Relaxed point defects in ZnGeGa2P4 (I-42m)

Each is one defect in a periodic cell, named by the atoms that it adds and removes. Nearby atoms may have rearranged, and its site needn't be the most stable one. Unless it was free, the lattice is the bulk crystal's, which may come from another functional.

One interstitial Ga atom (Ga13Ge6P24Zn6, charge +3), loosely relaxed in r2SCAN:
49
Lattice="2.7253 -8.1758 -5.4061 2.7253 8.1758 -5.4061 8.1758 -2.7253 5.4061" pbc="T T T"
Ga 5.454 -2.717 -8.141
Ga 7.991 -0.043 -8.122
Ga 5.429 2.712 -8.116
P 4.146 -4.044 -6.693
P 6.76 -1.383 -6.714
P 4.102 1.362 -6.747
Ge 5.377 5.371 -5.525
Ge 5.491 -5.427 -5.397
Zn 2.749 -2.705 -5.371
Zn 8.181 -2.712 -5.401
Ge 5.428 0.004 -5.409
Zn 2.734 2.727 -5.414
Zn 8.086 2.785 -5.374
Zn 2.791 8.095 -5.381
Ge 10.884 -0.012 -5.263
P 4.071 -6.766 -4.113
P 6.803 -4.062 -4.05
P 12.23 -4.088 -4.075
P 6.809 1.326 -4.08
P 4.099 4.096 -4.07
P 9.518 -1.38 -4.017
P 4.106 -1.331 -4.047
Ga 8.173 -8.177 -2.845
Ga 8.238 -5.263 -2.687
Ga 5.449 -2.691 -2.703
Ga 10.913 -2.709 -2.682
Ga 2.747 0 -2.698
Ga 8.158 0.002 -2.695
Ga 5.451 2.696 -2.739
Ga 10.896 2.703 -2.728
Ga 8.114 5.275 -2.74
P 9.465 -9.497 -1.372
P 6.864 -6.869 -1.38
P 4.08 -4.083 -1.396
P 1.36 -1.379 -1.393
P 9.546 1.354 -1.368
P 9.577 -4.03 -1.275
P 6.831 -1.373 -1.321
P 4.074 1.387 -1.336
P 6.768 4.043 -1.331
Zn 5.452 0.011 -0.074
Ge 8.244 2.766 -0.105
Ge 8.191 -2.69 0.018
P 6.851 -4.102 1.299
P 9.553 -6.808 1.352
P 3.979 -1.454 1.35
P 9.56 -1.37 1.353
P 6.917 1.467 1.392
Ga 8.354 0.052 2.731

One interstitial Ga atom (Ga13Ge6P24Zn6, charge +1), loosely relaxed in r2SCAN:
49
Lattice="2.7253 -8.1758 -5.4061 2.7253 8.1758 -5.4061 8.1758 -2.7253 5.4061" pbc="T T T"
Zn 5.45 -0.013 -10.771
Ga 5.516 -2.613 -7.965
P 4.198 1.278 -6.829
P 4.069 -4.088 -6.688
P 6.876 -1.285 -6.661
Zn 2.855 2.582 -5.575
Ge 5.449 -5.441 -5.384
Ge 5.478 0.017 -5.365
Ge 10.858 0.014 -5.361
Zn 8.167 -2.705 -5.334
P 4.104 -6.794 -4.062
P 4.093 -1.323 -4.053
P 4.103 4.126 -4.069
P 6.78 -4.08 -4.035
P 12.233 -4.092 -4.029
P 9.528 -1.331 -4.009
P 6.797 1.393 -4.034
Ga 5.464 -8.139 -2.695
Ga 2.76 -5.417 -2.727
Ga 8.147 -5.422 -2.681
Ga 5.431 -2.703 -2.694
Ga 10.871 -2.729 -2.692
Ga 2.73 0.009 -2.681
Ga 8.134 0.005 -2.685
Ga 5.414 2.733 -2.707
P 9.489 1.414 -1.359
P 6.713 4.175 -1.4
P 6.82 -6.806 -1.321
P 4.073 -4.058 -1.333
P 9.511 -4.064 -1.323
P 1.348 -1.351 -1.345
P 6.793 -1.355 -1.326
P 4.064 1.402 -1.336
P 9.432 -9.592 -1.249
Ge 8.056 2.847 -0.069
Zn 5.443 -5.431 0.007
Zn 10.872 -5.418 0.043
Ge 2.718 -2.692 -0.026
Ge 8.14 -2.72 -0.01
Zn 5.431 0.027 -0.001
P 4.052 -1.341 1.333
Ga 9.632 1.251 1.302
P 9.512 -6.816 1.362
P 6.799 -4.051 1.354
P 9.498 -1.391 1.361
P 6.778 1.41 1.355
Ga 8.164 -5.425 2.689
Ga 5.404 -2.697 2.674
Ga 8.029 -0.071 2.833

One interstitial Ga atom (Ga13Ge6P24Zn6, charge +2, atomic moments summing to 0.6 μB), relaxed in r2SCAN:
49
Lattice="2.7253 -8.1758 -5.4061 2.7253 8.1758 -5.4061 8.1758 -2.7253 5.4061" pbc="T T T"
Ga 5.457 -2.721 -8.13
Ga 8.038 -0.021 -8.123
Ga 5.437 2.716 -8.109
P 4.127 -4.062 -6.72
P 6.779 -1.369 -6.726
P 4.104 1.358 -6.744
Ge 5.383 5.385 -5.488
Ge 5.47 -5.435 -5.409
Zn 2.742 -2.716 -5.388
Zn 8.182 -2.713 -5.404
Ge 5.434 -0.001 -5.405
Zn 8.095 2.763 -5.365
Zn 2.784 8.123 -5.367
Ge 10.893 -0.007 -5.273
P 4.085 -6.768 -4.09
P 6.791 -4.068 -4.067
P 12.253 -4.083 -4.062
P 4.098 -1.34 -4.053
P 6.793 1.332 -4.061
P 4.085 4.088 -4.073
P 9.524 -1.374 -4.018
Ga 8.176 -8.17 -2.803
Ga 8.208 -5.3 -2.699
Ga 5.437 -2.709 -2.705
Ga 10.917 -2.717 -2.685
Ga 2.732 -0.007 -2.702
Ga 8.163 0.008 -2.695
Ga 5.445 2.716 -2.727
Ga 8.15 5.32 -2.736
P 4.072 -4.086 -1.369
P 1.355 -1.376 -1.371
P 4.066 1.393 -1.354
P 9.546 1.366 -1.365
P 9.519 -9.531 -1.335
P 6.821 -6.824 -1.335
P 9.565 -4.046 -1.299
P 6.831 -1.381 -1.347
P 6.794 4.065 -1.338
Zn 5.457 0.015 -0.104
Ge 8.247 2.777 -0.076
Ge 8.18 -2.709 0.002
Zn 10.903 -0.002 -0.013
P 6.843 -4.102 1.304
P 4.02 -1.424 1.313
P 9.552 -1.386 1.336
P 6.892 1.44 1.342
P 9.556 -6.805 1.36
Ga 8.175 -5.462 2.683
Ga 8.318 0.021 2.71

One interstitial Ge atom (Ga12Ge7P24Zn6, charge +4), loosely relaxed in r2SCAN:
49
Lattice="2.7253 -8.1758 -5.4061 2.7253 8.1758 -5.4061 8.1758 -2.7253 5.4061" pbc="T T T"
Ga 5.479 -2.724 -8.164
Ga 7.951 -0.049 -8.14
Ga 5.43 2.69 -8.142
P 4.113 1.35 -6.763
P 4.173 -4.03 -6.693
P 6.765 -1.402 -6.719
Ge 5.39 5.329 -5.567
Ge 5.506 -5.427 -5.414
Zn 2.764 -2.711 -5.37
Zn 8.191 -2.722 -5.413
Ge 5.43 -0.012 -5.429
Zn 2.752 2.708 -5.424
Zn 8.063 2.795 -5.357
Zn 2.81 8.05 -5.397
Ge 10.896 -0.029 -5.261
P 4.066 -6.775 -4.156
P 6.806 -4.063 -4.064
P 12.231 -4.108 -4.087
P 4.119 -1.335 -4.052
P 6.827 1.29 -4.101
P 4.126 4.077 -4.084
P 9.525 -1.398 -4.029
Ge 8.213 -8.212 -2.919
Ga 5.483 2.676 -2.76
Ga 8.251 -5.221 -2.692
Ga 5.459 -2.691 -2.713
Ga 10.923 -2.715 -2.692
Ga 2.76 -0.012 -2.706
Ga 8.177 -0.013 -2.705
Ga 8.116 5.22 -2.74
P 6.912 -6.925 -1.46
P 9.466 -9.506 -1.392
P 4.101 -4.113 -1.432
P 1.379 -1.405 -1.411
P 9.568 1.326 -1.381
P 9.604 -4.03 -1.27
P 6.857 -1.391 -1.325
P 4.086 1.383 -1.35
P 6.773 4.012 -1.327
Zn 5.457 -0.007 -0.139
Ge 8.274 2.742 -0.134
Ge 8.21 -2.701 0.019
P 9.565 -6.815 1.336
P 6.87 -4.124 1.283
P 9.577 -1.379 1.348
P 3.963 -1.489 1.372
P 6.962 1.488 1.439
Ga 8.183 -5.495 2.667
Ga 8.412 0.043 2.751

One interstitial Ge atom (Ga12Ge7P24Zn6, charge +2), loosely relaxed in r2SCAN:
49
Lattice="2.7253 -8.1758 -5.4061 2.7253 8.1758 -5.4061 8.1758 -2.7253 5.4061" pbc="T T T"
Ga 5.486 -2.678 -8.118
Ga 8.143 0.064 -8.068
Ga 5.427 2.733 -8.1
P 4.16 -3.99 -6.668
P 6.811 -1.333 -6.729
P 4.095 1.356 -6.738
Ge 5.432 -5.401 -5.355
Ge 5.446 0.012 -5.403
Ge 10.867 0.024 -5.369
Zn 2.734 2.737 -5.413
Zn 8.151 2.743 -5.389
Zn 2.723 -2.715 -5.341
Zn 8.136 -2.694 -5.348
P 4.077 -6.781 -4.059
P 12.258 -4.1 -4.07
P 6.792 1.359 -4.054
P 4.097 4.138 -4.079
P 6.8 -4.088 -4.013
P 4.104 -1.332 -4.047
P 9.54 -1.349 -4.037
Ga 5.431 2.746 -2.758
Ga 8.14 -5.461 -2.674
Ga 5.407 -2.737 -2.692
Ga 10.933 -2.71 -2.719
Ga 2.695 -0.024 -2.726
Ga 8.181 0.035 -2.709
Ga 10.906 2.725 -2.685
Ga 8.047 5.317 -2.545
P 9.612 -4.148 -1.4
P 6.852 -1.4 -1.357
P 3.94 1.497 -1.447
P 9.49 -9.517 -1.304
P 6.807 -6.802 -1.307
P 4.063 -4.081 -1.334
P 1.364 -1.356 -1.346
P 9.533 1.376 -1.343
P 6.714 4.002 -1.242
Zn 5.271 0.212 -0.191
Ge 8.285 -2.833 -0.084
Ge 2.713 -2.722 -0.04
Zn 0.011 -0.004 0.007
Ge 8.206 2.711 -0.004
P 9.536 -1.381 1.329
Ge 6.634 -1.214 1.302
P 9.514 -6.816 1.358
P 6.82 -4.076 1.356
P 4.028 -1.361 1.377
P 6.841 1.387 1.374
Ga 8.315 0.081 2.859

One interstitial Ge atom (Ga12Ge7P24Zn6, charge +1, atomic moments summing to 0.5 μB), loosely relaxed in r2SCAN:
49
Lattice="2.7253 -8.1758 -5.4061 2.7253 8.1758 -5.4061 8.1758 -2.7253 5.4061" pbc="T T T"
Ga 5.482 -2.684 -8.117
Ga 5.446 2.721 -8.099
P 4.153 -3.985 -6.656
P 6.824 -1.338 -6.738
P 4.097 1.35 -6.744
Ge 5.44 -5.399 -5.351
Zn 8.143 -2.7 -5.352
Ge 5.449 0.003 -5.411
Ge 10.889 0.004 -5.375
Zn 8.157 2.723 -5.397
Zn 2.707 -2.702 -5.349
P 12.272 -4.081 -4.062
P 6.787 1.355 -4.056
P 4.078 4.123 -4.09
P 4.109 -6.792 -4.049
P 6.815 -4.094 -4.004
P 9.545 -1.356 -4.034
P 4.116 -1.345 -4.047
Ga 5.436 2.762 -2.765
Ga 5.461 -8.134 -2.678
Ga 8.162 -5.466 -2.663
Ga 5.425 -2.739 -2.683
Ga 10.916 -2.73 -2.699
Ga 2.695 -0.039 -2.746
Ga 8.173 0.021 -2.709
Ga 10.894 2.709 -2.707
Ga 8.086 5.299 -2.574
P 3.922 1.518 -1.477
P 9.57 -4.112 -1.354
P 1.35 -1.367 -1.371
P 9.519 -9.54 -1.291
P 6.824 -6.816 -1.31
P 4.063 -4.084 -1.33
P 6.818 -1.363 -1.34
P 9.526 1.373 -1.348
P 6.73 4.018 -1.258
Zn 5.235 0.202 -0.271
Ge 8.208 -2.77 -0.023
Ge 2.686 -2.724 -0.045
Zn 0.035 -0.008 0.019
Zn 10.907 0.003 -0.019
Ge 8.21 2.723 0.005
P 4.049 -1.359 1.343
P 9.556 -1.377 1.337
P 9.53 -6.832 1.359
P 6.804 -4.1 1.357
Ge 6.517 -1.044 1.398
P 6.838 1.378 1.384
Ga 8.362 0.046 2.858

P in place of one Zn atom (Ga12Ge6P25Zn5, charge +3), relaxed in r2SCAN:
48
Lattice="2.7253 -8.1758 -5.4061 2.7253 8.1758 -5.4061 8.1758 -2.7253 5.4061" pbc="T T T"
P 5.453 0 -10.799
Ga 5.529 -2.714 -8.095
Ga 8.179 -0.078 -8.075
Ga 5.36 2.741 -8.084
P 4.088 -4.057 -6.775
P 6.789 -1.35 -6.699
P 4.087 1.353 -6.722
Ge 5.461 -5.429 -5.499
Zn 8.146 -2.765 -5.389
Ge 5.424 0.005 -5.376
Zn 2.727 2.741 -5.408
Zn 8.163 2.715 -5.423
Ge 10.861 0.005 -5.336
Ge 5.471 5.437 -5.328
P 4.041 -6.839 -4.115
P 12.299 -4.042 -4.107
P 9.512 -1.369 -4.058
P 6.802 1.35 -4.074
P 4.097 4.089 -4.052
P 6.746 -4.143 -4.043
P 4.065 -1.361 -4.045
Ga 8.178 -5.452 -2.717
Ga 5.433 -2.716 -2.704
Ga 10.88 -2.655 -2.679
Ga 8.145 -0.002 -2.71
Ga 2.74 0.074 -2.732
Ga 5.467 2.71 -2.717
Ga 10.817 2.727 -2.73
Ga 8.186 5.365 -2.711
P 6.836 -6.845 -1.37
P 4.045 -4.059 -1.363
P 9.542 -4.092 -1.373
P 6.812 -1.376 -1.353
P 9.533 1.352 -1.36
P 9.599 -9.576 -1.286
P 1.321 -1.307 -1.294
P 4.099 1.368 -1.344
P 6.805 4.072 -1.338
Ge 8.181 2.706 -0.078
Zn 10.895 -5.435 -0.008
Ge 8.192 -2.715 -0.05
Zn 5.488 0.009 0.001
P 9.52 -6.792 1.348
P 6.833 -4.07 1.288
P 9.531 -1.372 1.31
P 4.125 -1.364 1.374
P 6.859 1.396 1.358
Ga 8.256 0.015 2.664

P in place of one Zn atom (Ga12Ge6P25Zn5, charge +1), loosely relaxed in r2SCAN:
48
Lattice="2.7253 -8.1758 -5.4061 2.7253 8.1758 -5.4061 8.1758 -2.7253 5.4061" pbc="T T T"
Ga 5.535 -2.699 -8.163
Ga 8.139 -0.049 -8.167
Ga 5.37 2.695 -8.159
P 4.095 -4.05 -6.814
P 6.797 -1.336 -6.746
P 4.073 1.361 -6.728
Ge 5.428 -5.448 -5.511
Zn 8.167 -2.728 -5.421
Ge 5.431 0.001 -5.396
Ge 10.732 0.16 -5.407
Zn 2.707 2.714 -5.346
Zn 8.182 2.725 -5.323
P 3.977 -6.893 -4.211
P 12.338 -4.003 -4.155
P 6.761 -4.121 -4.112
P 4.081 -1.369 -4.055
P 9.499 -1.312 -4.071
P 4.151 4.065 -4.058
P 6.79 1.333 -4.037
Ga 8.151 -5.422 -2.731
Ga 5.451 -2.751 -2.717
Ga 10.898 -2.646 -2.74
Ga 2.727 -0.036 -2.659
Ga 8.142 -0.019 -2.67
Ga 5.463 2.706 -2.677
Ga 10.937 2.749 -2.618
P 6.698 -6.73 -1.414
P 4.159 -4.214 -1.402
P 9.536 -4.062 -1.388
P 6.806 -1.402 -1.323
P 9.537 1.349 -1.329
P 4.091 1.35 -1.336
P 6.834 4.087 -1.34
P 9.418 -9.367 -1.182
P 1.519 -1.488 -1.172
Zn 10.889 -5.439 -0.025
Ge 2.892 -2.882 0.005
Ge 8.188 -2.732 0.009
Zn 5.475 0.001 0.019
Ge 8.196 2.73 -0.049
P 9.484 -6.771 1.342
P 6.859 -4.064 1.407
P 4.131 -1.407 1.368
P 9.511 -1.401 1.406
P 6.846 1.411 1.357
Ga 8.15 0.004 2.728
Ga 5.503 -2.691 2.776
P 8.152 -2.734 5.193

P in place of one Ga atom (Ga11Ge6P25Zn6, charge +1, atomic moments summing to 0.5 μB), loosely relaxed in r2SCAN:
48
Lattice="2.7253 -8.1758 -5.4061 2.7253 8.1758 -5.4061 8.1758 -2.7253 5.4061" pbc="T T T"
Zn 5.437 0.017 -10.785
Ga 5.447 -2.726 -8.093
Ga 8.225 -0.043 -8.084
P 4.16 1.393 -6.756
P 4.095 -4.104 -6.736
P 6.814 -1.36 -6.741
Ge 5.465 -5.441 -5.406
Zn 2.748 -2.71 -5.408
Zn 8.191 -2.726 -5.4
Ge 5.495 0.001 -5.395
Zn 8.158 2.685 -5.422
Ge 5.394 5.431 -5.417
P 6.821 -4.112 -4.064
P 12.26 -4.108 -4.054
P 4.097 -1.333 -4.069
P 9.557 -1.342 -4.057
P 4.143 -6.817 -4.008
P 6.803 1.354 -4.04
P 4.084 4.089 -4.045
P 2.695 -5.468 -2.754
Ga 5.442 -2.751 -2.754
Ga 8.207 -5.451 -2.705
Ga 10.921 -2.714 -2.725
Ga 2.716 0.009 -2.709
Ga 8.163 -0.014 -2.695
Ga 5.446 2.726 -2.686
Ga 10.836 2.776 -2.679
Ga 8.164 5.447 -2.707
P 3.992 -4.155 -1.414
P 6.792 -1.4 -1.351
P 9.534 -9.526 -1.34
P 6.852 -6.823 -1.337
P 9.552 -4.062 -1.339
P 1.355 -1.349 -1.337
P 4.067 1.365 -1.337
P 9.512 1.371 -1.337
P 6.823 4.077 -1.337
Ge 8.194 -8.179 0.013
Ge 8.168 -2.728 -0.016
Zn 5.453 -0.001 -0.004
Zn 10.895 0.023 0.003
Ge 8.172 2.727 0.002
P 6.787 -4.064 1.309
P 4.082 -1.406 1.309
P 9.523 -1.381 1.327
P 6.832 1.368 1.339
P 9.5 -6.747 1.382
Ga 8.183 -0.002 2.699

Zn in place of one P atom (Ga12Ge6P23Zn7, charge +1), loosely relaxed in r2SCAN:
48
Lattice="2.7253 -8.1758 -5.4061 2.7253 8.1758 -5.4061 8.1758 -2.7253 5.4061" pbc="T T T"
Ga 5.474 -2.702 -8.148
Ga 8.167 -0.112 -7.915
Ga 5.35 2.67 -7.928
P 4.118 -4.037 -6.836
P 6.766 -1.413 -6.666
P 4.029 1.298 -6.65
Ge 5.456 -5.467 -5.58
Zn 8.196 -2.771 -5.35
Zn 2.746 -2.745 -5.433
Ge 10.901 0.002 -5.361
Zn 2.7 2.762 -5.357
Ge 5.438 -0.025 -5.346
Zn 4.174 -6.742 -4.072
P 6.769 -4.15 -4.099
P 4.083 -1.381 -4.052
P 6.839 1.339 -4.076
P 4.125 4.13 -4.082
P 12.234 -4.082 -4.048
P 9.551 -1.359 -4.04
Ga 5.516 2.759 -2.765
Ga 8.16 -5.466 -2.743
Ga 5.453 -2.763 -2.731
Ga 10.869 -2.741 -2.671
Ga 2.773 0.046 -2.738
Ga 8.179 -0.002 -2.687
P 4.163 1.418 -1.451
P 9.543 -9.439 -1.356
P 6.808 -1.39 -1.356
P 6.84 4.115 -1.361
P 6.835 -6.82 -1.332
P 4.083 -4.084 -1.329
P 9.502 -4.115 -1.344
P 1.438 -1.33 -1.347
P 9.547 1.387 -1.343
Zn 10.687 5.273 -0.209
Zn 5.452 0.036 -0.053
Zn 5.468 -5.448 0.009
Ge 2.746 -2.702 0.011
Ge 8.18 -2.718 -0.02
Ge 8.176 2.742 -0.03
P 6.841 -4.058 1.339
P 9.512 -1.368 1.345
P 4.058 -1.293 1.338
P 6.822 1.392 1.299
P 9.592 -6.865 1.359
Ga 8.202 -5.431 2.717
Ga 5.472 -2.685 2.708
Ga 8.194 0.064 2.662

Zn in place of one P atom (Ga12Ge6P23Zn7, charge +3), relaxed in r2SCAN:
48
Lattice="2.7253 -8.1758 -5.4061 2.7253 8.1758 -5.4061 8.1758 -2.7253 5.4061" pbc="T T T"
Ga 5.484 -2.733 -8.14
Ga 8.326 -0.191 -7.91
Ga 5.236 2.879 -7.91
P 4.081 -4.085 -6.789
P 6.757 -1.369 -6.717
P 4.066 1.305 -6.725
Ge 5.575 -5.336 -5.58
Zn 2.745 -2.693 -5.436
Zn 8.219 -2.721 -5.406
Ge 5.451 0.015 -5.36
Ge 10.901 -0.004 -5.377
Zn 8.177 2.726 -5.393
Ge 5.448 5.455 -5.377
P 6.781 -4.108 -4.057
P 4.09 -1.352 -4.068
P 6.826 1.35 -4.056
P 4.112 4.083 -4.066
Zn 4.082 -6.811 -4.04
P 12.231 -4.119 -4.025
P 9.551 -1.342 -4.05
Ga 8.206 -5.459 -2.733
Ga 5.439 -2.701 -2.714
Ga 10.867 -2.735 -2.703
Ga 2.729 0.024 -2.745
Ga 8.179 0.001 -2.691
Ga 5.496 2.744 -2.724
P 9.542 -9.469 -1.352
P 9.517 -4.086 -1.355
P 6.821 -1.376 -1.353
P 4.107 1.356 -1.38
P 9.542 1.378 -1.352
P 6.838 -6.795 -1.333
P 4.092 -4.073 -1.329
P 1.422 -1.362 -1.343
P 6.832 4.086 -1.34
Zn 10.684 5.238 -0.205
Ge 8.174 -2.725 -0.027
Zn 5.479 0.008 -0.026
Zn 10.883 0.028 0.01
Ge 8.176 2.71 -0.022
P 9.553 -6.795 1.308
P 6.832 -4.067 1.324
P 4.1 -1.357 1.325
P 9.53 -1.383 1.314
P 6.83 1.37 1.319
Ga 8.2 0.001 2.648
Ga 8.164 -5.422 2.714
Ga 5.48 -2.735 2.719

Zn in place of one P atom (Ga12Ge6P23Zn7, charge -1), loosely relaxed in r2SCAN:
48
Lattice="2.7253 -8.1758 -5.4061 2.7253 8.1758 -5.4061 8.1758 -2.7253 5.4061" pbc="T T T"
Ga 8.115 -0.121 -8.184
Ga 5.343 2.688 -8.176
Ga 5.483 -2.693 -8.099
P 4.129 -4.043 -6.797
P 6.827 -1.401 -6.685
P 4.049 1.37 -6.68
Ge 5.426 -5.491 -5.492
Zn 2.732 -2.733 -5.414
Ge 5.461 0.001 -5.42
Zn 8.187 -2.753 -5.341
Zn 2.709 2.741 -5.35
P 6.789 -4.142 -4.083
P 4.106 -1.345 -4.075
P 6.843 1.354 -4.095
P 4.126 4.131 -4.062
Zn 4.156 -6.73 -3.978
P 12.24 -4.082 -4.026
P 9.562 -1.343 -4.037
Ga 8.136 -5.472 -2.706
Ga 5.444 -2.764 -2.732
Ga 10.893 -2.703 -2.651
Ga 2.779 0.038 -2.713
Ga 8.177 0.008 -2.696
Ga 5.511 2.74 -2.747
P 6.795 -6.891 -1.396
P 4.032 -4.111 -1.401
P 6.812 -1.383 -1.356
P 4.155 1.418 -1.407
P 9.56 -9.463 -1.309
P 9.507 -4.092 -1.344
P 1.441 -1.349 -1.334
P 9.535 1.393 -1.322
P 6.845 4.098 -1.333
Zn 5.462 -5.459 -0.074
Zn 10.784 5.306 -0.109
Ge 8.16 -8.135 0.026
Ge 2.792 -2.738 0.003
Ge 8.177 -2.717 -0.007
Zn 5.441 0.007 -0.018
Ge 8.171 2.733 0.011
P 6.818 -4.07 1.322
P 6.818 1.377 1.339
P 9.476 -6.762 1.362
P 4.136 -1.41 1.36
P 9.506 -1.371 1.37
Ga 8.16 -5.409 2.708
Ga 5.499 -2.723 2.724
Ga 8.196 0.049 2.71

Zn in place of one P atom (Ga12Ge6P23Zn7, charge -3), relaxed in r2SCAN:
48
Lattice="2.7253 -8.1758 -5.4061 2.7253 8.1758 -5.4061 8.1758 -2.7253 5.4061" pbc="T T T"
Ga 5.457 2.65 -8.151
Ga 5.432 -2.695 -8.104
Ga 8.123 0.011 -8.144
P 4.114 -4.072 -6.759
P 6.81 -1.394 -6.699
P 4.053 1.354 -6.68
Ge 5.372 -5.531 -5.355
Zn 2.717 -2.762 -5.375
Ge 5.442 -0.025 -5.404
Zn 8.178 -2.738 -5.338
Zn 4.024 -6.888 -4.058
P 6.812 -4.121 -4.055
P 12.231 -4.09 -4.088
P 6.81 1.336 -4.062
P 4.095 4.118 -4.052
P 4.094 -1.366 -4.038
P 9.573 -1.349 -4.034
Ga 8.115 -5.493 -2.67
Ga 5.433 -2.796 -2.691
Ga 10.912 -2.733 -2.671
Ga 2.727 -0.007 -2.667
Ga 8.175 -0.01 -2.684
Ga 5.457 2.717 -2.708
Ga 10.882 2.725 -2.702
P 4.096 1.398 -1.362
P 9.509 -9.56 -1.342
P 6.808 -6.899 -1.312
P 4.013 -4.107 -1.333
P 9.515 -4.102 -1.326
P 1.333 -1.376 -1.344
P 6.806 -1.395 -1.332
P 9.502 1.382 -1.305
P 6.818 4.076 -1.327
Ge 8.216 -8.161 0.029
Zn 5.443 -5.467 -0.038
Ge 2.734 -2.702 0.002
Ge 8.169 -2.739 0.013
Zn 5.389 -0.031 0.007
Zn 10.859 5.423 -0.019
Zn 10.872 -0.002 0.055
Ge 8.12 2.706 0.057
P 6.803 -4.093 1.334
P 9.505 -6.81 1.419
P 4.075 -1.408 1.39
P 9.495 -1.382 1.388
P 6.767 1.322 1.367
Ga 5.443 -2.731 2.688
Ga 8.155 0.008 2.76

Zn in place of one P atom (Ga12Ge6P23Zn7, charge +2, atomic moments summing to 0.6 μB), relaxed in r2SCAN:
48
Lattice="2.7253 -8.1758 -5.4061 2.7253 8.1758 -5.4061 8.1758 -2.7253 5.4061" pbc="T T T"
Ga 5.48 -2.729 -8.14
Ga 8.247 -0.16 -7.927
Ga 5.278 2.784 -7.921
P 4.096 -4.062 -6.809
P 6.761 -1.393 -6.695
P 4.042 1.297 -6.69
Ge 5.514 -5.4 -5.562
Zn 2.744 -2.717 -5.433
Zn 8.217 -2.742 -5.387
Ge 5.445 -0.005 -5.355
Ge 10.899 0.001 -5.372
Zn 8.182 2.724 -5.399
Ge 5.456 5.46 -5.389
P 6.786 -4.115 -4.084
P 4.088 -1.365 -4.059
P 6.829 1.344 -4.066
P 4.12 4.101 -4.076
Zn 4.15 -6.748 -4.036
P 12.233 -4.108 -4.032
P 9.552 -1.348 -4.047
Ga 8.177 -5.46 -2.739
Ga 5.451 -2.732 -2.725
Ga 10.865 -2.743 -2.69
Ga 2.753 0.036 -2.738
Ga 8.179 0.001 -2.69
Ga 5.505 2.748 -2.739
P 9.543 -9.455 -1.352
P 6.816 -1.382 -1.355
P 4.135 1.386 -1.412
P 6.843 4.097 -1.352
P 6.831 -6.811 -1.339
P 4.087 -4.079 -1.334
P 9.507 -4.102 -1.349
P 1.429 -1.342 -1.342
P 9.545 1.384 -1.349
Zn 10.685 5.257 -0.196
Ge 8.178 -2.72 -0.024
Zn 5.466 0.02 -0.039
Zn 10.878 0.031 0.027
Ge 8.175 2.721 -0.02
P 9.565 -6.824 1.331
P 6.835 -4.064 1.326
P 9.523 -1.377 1.329
P 4.083 -1.334 1.325
P 6.822 1.38 1.313
Ga 8.181 -5.421 2.718
Ga 5.48 -2.712 2.712
Ga 8.197 0.032 2.657

Zn in place of one P atom (Ga12Ge6P23Zn7, charge -2, atomic moments summing to 0.5 μB), loosely relaxed in r2SCAN:
48
Lattice="2.7253 -8.1758 -5.4061 2.7253 8.1758 -5.4061 8.1758 -2.7253 5.4061" pbc="T T T"
Ga 8.131 -0.044 -8.176
Ga 5.399 2.67 -8.179
Ga 5.469 -2.688 -8.11
P 4.129 -4.05 -6.787
P 6.83 -1.388 -6.705
P 4.056 1.366 -6.691
Ge 5.412 -5.497 -5.431
Zn 2.737 -2.736 -5.403
Zn 8.201 -2.73 -5.355
Ge 5.463 -0.003 -5.424
Zn 2.71 2.738 -5.358
P 6.819 -4.119 -4.088
P 12.244 -4.084 -4.065
P 4.11 -1.342 -4.065
P 6.836 1.355 -4.089
P 4.121 4.134 -4.071
Zn 4.095 -6.806 -4.036
P 9.585 -1.335 -4.045
Ga 8.133 -5.475 -2.698
Ga 5.45 -2.774 -2.728
Ga 10.909 -2.72 -2.67
Ga 2.759 0.025 -2.697
Ga 8.184 0.002 -2.702
Ga 5.491 2.735 -2.739
P 6.812 -6.888 -1.366
P 4.033 -4.104 -1.385
P 6.815 -1.385 -1.353
P 4.134 1.417 -1.39
P 9.54 -9.507 -1.338
P 9.515 -4.092 -1.342
P 1.391 -1.351 -1.344
P 9.527 1.391 -1.326
P 6.84 4.093 -1.343
Zn 5.463 -5.456 -0.071
Ge 8.2 -8.136 0.012
Ge 2.773 -2.713 -0.016
Ge 8.177 -2.724 -0.003
Zn 5.432 0.001 -0.013
Ge 8.16 2.731 0.019
Zn 10.85 5.403 -0.037
P 6.815 -4.076 1.323
P 6.809 1.366 1.343
P 9.5 -6.778 1.38
P 4.113 -1.402 1.358
P 9.505 -1.37 1.369
Ga 8.169 -5.421 2.7
Ga 5.475 -2.716 2.695
Ga 8.181 0.035 2.727

Zn in place of one Ga atom (Ga11Ge6P24Zn7, charge -1), relaxed in r2SCAN:
48
Lattice="2.7253 -8.1758 -5.4061 2.7253 8.1758 -5.4061 8.1758 -2.7253 5.4061" pbc="T T T"
Ga 5.452 -2.729 -8.107
P 4.107 1.354 -6.759
P 4.098 -4.101 -6.742
P 6.801 -1.348 -6.749
Zn 2.744 -8.174 -5.398
Ge 5.444 -5.474 -5.404
Zn 8.177 -2.72 -5.404
Ge 5.422 -0.001 -5.419
Zn 2.737 2.707 -5.417
P 4.096 -6.793 -4.066
P 6.796 -4.1 -4.068
P 12.249 -4.102 -4.058
P 4.1 -1.363 -4.057
P 9.555 -1.349 -4.06
P 6.797 1.341 -4.071
P 4.102 4.105 -4.07
Ga 5.432 -8.162 -2.727
Zn 2.729 -5.452 -2.71
Ga 8.16 -5.448 -2.702
Ga 5.439 -2.743 -2.68
Ga 10.91 -2.719 -2.681
Ga 2.724 -0.01 -2.703
Ga 8.176 0.002 -2.706
Ga 5.452 2.721 -2.715
P 4.084 1.373 -1.352
P 9.523 -9.523 -1.331
P 6.808 -6.825 -1.349
P 4.07 -4.086 -1.346
P 9.522 -4.081 -1.343
P 1.374 -1.384 -1.342
P 6.827 -1.372 -1.344
P 9.531 1.377 -1.345
P 6.823 4.076 -1.346
Ge 8.173 -8.152 0.004
Zn 10.877 -5.465 0.019
Zn 5.444 -5.433 -0.004
Ge 2.753 -2.733 -0.013
Ge 8.175 -2.725 -0.002
Zn 5.453 0.001 0.001
Ge 8.178 2.726 -0.004
P 6.825 -4.07 1.35
P 9.524 -1.374 1.35
P 6.825 1.38 1.347
P 9.521 -6.84 1.352
P 4.076 -1.37 1.351
Ga 8.191 -5.461 2.68
Ga 5.452 -2.716 2.704
Ga 8.173 -0.002 2.712
